Relaxed surfaces of Zr4In2N (I41/amd)

Miller indices refer to the conventional cell with roughly a = 4.4 Å, c = 27.8 Å. A slab's termination, or an adsorbate's site, needn't be the most stable one. Unless it was free, the lattice is the bulk crystal's, which may come from another functional.

A (116) slab (16 In, 8 N and 32 Zr atoms), relaxed in RPBE:
56
Lattice="6.3073 0 0 0 17.0318 0 0 0 25.4894" pbc="T T F"
N 3.918 4.467 7.905
Zr 5.549 3.383 8.645
In 5.485 14.743 8.568
In 3.85 0.588 8.717
In 2.48 9.182 8.735
Zr 2.339 3.368 8.762
Zr 3.961 6.216 8.847
In 0.742 6.281 8.772
Zr 0.762 11.905 8.75
Zr 0.68 0.544 8.927
Zr 3.995 11.987 8.886
Zr 2.248 14.667 8.933
Zr 5.662 9.173 8.957
N 0.733 2.511 10.055
N 5.592 11.094 10.146
Zr 2.259 1.577 11.444
Zr 5.411 1.681 11.394
Zr 0.749 4.427 11.382
In 3.896 4.408 11.38
Zr 4.006 10.144 11.444
In 2.394 12.898 11.388
Zr 5.523 13.011 11.424
Zr 3.82 15.82 11.42
Zr 2.423 7.323 11.493
In 5.587 7.388 11.493
Zr 0.849 10.208 11.505
In 0.698 15.872 11.458
N 3.884 0.743 12.722
N 2.423 9.281 12.767
In 0.72 2.636 13.996
Zr 3.884 2.702 13.996
Zr 4.048 8.448 14.046
In 5.609 11.184 14.031
Zr 5.459 16.848 13.984
Zr 2.301 16.913 14.046
In 2.412 5.617 14.11
Zr 5.559 5.597 14.107
Zr 0.897 8.344 14.095
Zr 2.487 11.237 14.07
Zr 0.785 14.045 14.066
In 3.913 14.158 14.101
N 0.715 15.963 15.343
N 5.574 7.514 15.435
Zr 0.645 0.851 16.532
Zr 2.346 3.808 16.643
Zr 5.627 9.48 16.562
Zr 4.059 12.389 16.556
Zr 2.313 15.069 16.603
In 5.565 3.744 16.717
Zr 3.968 6.656 16.727
Zr 5.545 15.152 16.739
In 3.827 0.842 16.754
Zr 0.758 6.641 16.844
In 2.457 9.437 16.772
In 0.822 12.313 16.922
N 2.389 5.557 17.585

A (116) slab with H added as an adsorbate (1 H, 16 In, 8 N and 32 Zr atoms), relaxed in RPBE with the first 29 atoms held:
57
Lattice="6.3073 0 0 0 17.0318 0 0 0 25.4894" pbc="T T F"
N 3.918 4.467 6.655
In 5.485 14.743 7.318
Zr 5.549 3.383 7.395
In 3.85 0.588 7.467
Zr 2.339 3.368 7.512
In 0.742 6.281 7.522
In 2.48 9.182 7.485
Zr 0.762 11.905 7.5
Zr 3.961 6.216 7.597
Zr 3.995 11.987 7.636
Zr 0.68 0.544 7.677
Zr 5.662 9.173 7.707
Zr 2.248 14.667 7.683
N 0.733 2.511 8.805
N 5.592 11.094 8.896
Zr 5.411 1.681 10.144
Zr 0.749 4.427 10.132
In 3.896 4.408 10.13
In 2.394 12.898 10.138
Zr 2.259 1.577 10.194
Zr 2.423 7.323 10.243
In 5.587 7.388 10.243
Zr 4.006 10.144 10.194
Zr 5.523 13.011 10.174
Zr 3.82 15.82 10.17
In 0.698 15.872 10.208
Zr 0.849 10.208 10.255
N 3.884 0.743 11.472
N 2.423 9.281 11.517
In 0.723 2.634 12.75
Zr 3.887 2.704 12.745
Zr 5.468 16.856 12.724
Zr 0.888 8.344 12.841
Zr 4.041 8.443 12.801
Zr 2.449 11.233 12.798
In 5.591 11.18 12.805
Zr 0.776 14.065 12.836
In 3.906 14.151 12.838
Zr 2.32 16.91 12.805
In 2.41 5.62 12.865
Zr 5.554 5.599 12.853
N 0.725 15.998 14.098
N 5.575 7.509 14.187
Zr 0.655 0.832 15.295
Zr 4.013 12.382 15.319
Zr 2.356 3.809 15.397
Zr 5.628 9.442 15.354
Zr 2.306 15.027 15.37
Zr 5.486 15.146 15.448
In 3.836 0.855 15.506
In 5.573 3.74 15.464
Zr 3.973 6.65 15.488
In 2.466 9.438 15.508
Zr 0.763 6.631 15.59
In 0.774 12.304 15.651
N 2.394 5.553 16.346
H 3.892 14.123 16.482

A (116) slab with H added as an adsorbate (1 H, 16 In, 8 N and 32 Zr atoms), relaxed in RPBE with the first 29 atoms held:
57
Lattice="6.3073 0 0 0 17.0318 0 0 0 25.4894" pbc="T T F"
N 3.918 4.467 6.655
In 5.485 14.743 7.318
Zr 5.549 3.383 7.395
In 3.85 0.588 7.467
Zr 2.339 3.368 7.512
In 0.742 6.281 7.522
In 2.48 9.182 7.485
Zr 0.762 11.905 7.5
Zr 3.961 6.216 7.597
Zr 3.995 11.987 7.636
Zr 0.68 0.544 7.677
Zr 5.662 9.173 7.707
Zr 2.248 14.667 7.683
N 0.733 2.511 8.805
N 5.592 11.094 8.896
Zr 5.411 1.681 10.144
Zr 0.749 4.427 10.132
In 3.896 4.408 10.13
In 2.394 12.898 10.138
Zr 2.259 1.577 10.194
Zr 2.423 7.323 10.243
In 5.587 7.388 10.243
Zr 4.006 10.144 10.194
Zr 5.523 13.011 10.174
Zr 3.82 15.82 10.17
In 0.698 15.872 10.208
Zr 0.849 10.208 10.255
N 3.884 0.743 11.472
N 2.423 9.281 11.517
In 0.719 2.635 12.743
Zr 3.883 2.702 12.746
Zr 5.46 16.85 12.733
Zr 4.04 8.457 12.821
Zr 2.479 11.242 12.809
In 5.605 11.183 12.78
Zr 0.784 14.05 12.816
Zr 2.301 16.912 12.796
In 2.417 5.622 12.852
Zr 5.559 5.596 12.887
Zr 0.899 8.35 12.851
In 3.914 14.165 12.85
N 0.712 15.966 14.096
N 5.582 7.501 14.161
Zr 0.654 0.855 15.281
Zr 5.648 9.466 15.344
Zr 4.064 12.378 15.284
Zr 2.356 3.824 15.369
Zr 2.305 15.061 15.357
In 3.83 0.84 15.5
In 5.581 3.738 15.469
Zr 4.001 6.693 15.537
In 2.459 9.464 15.514
Zr 5.546 15.157 15.494
Zr 0.764 6.673 15.621
In 0.821 12.317 15.669
N 2.409 5.578 16.308
H 5.506 7.723 16.675
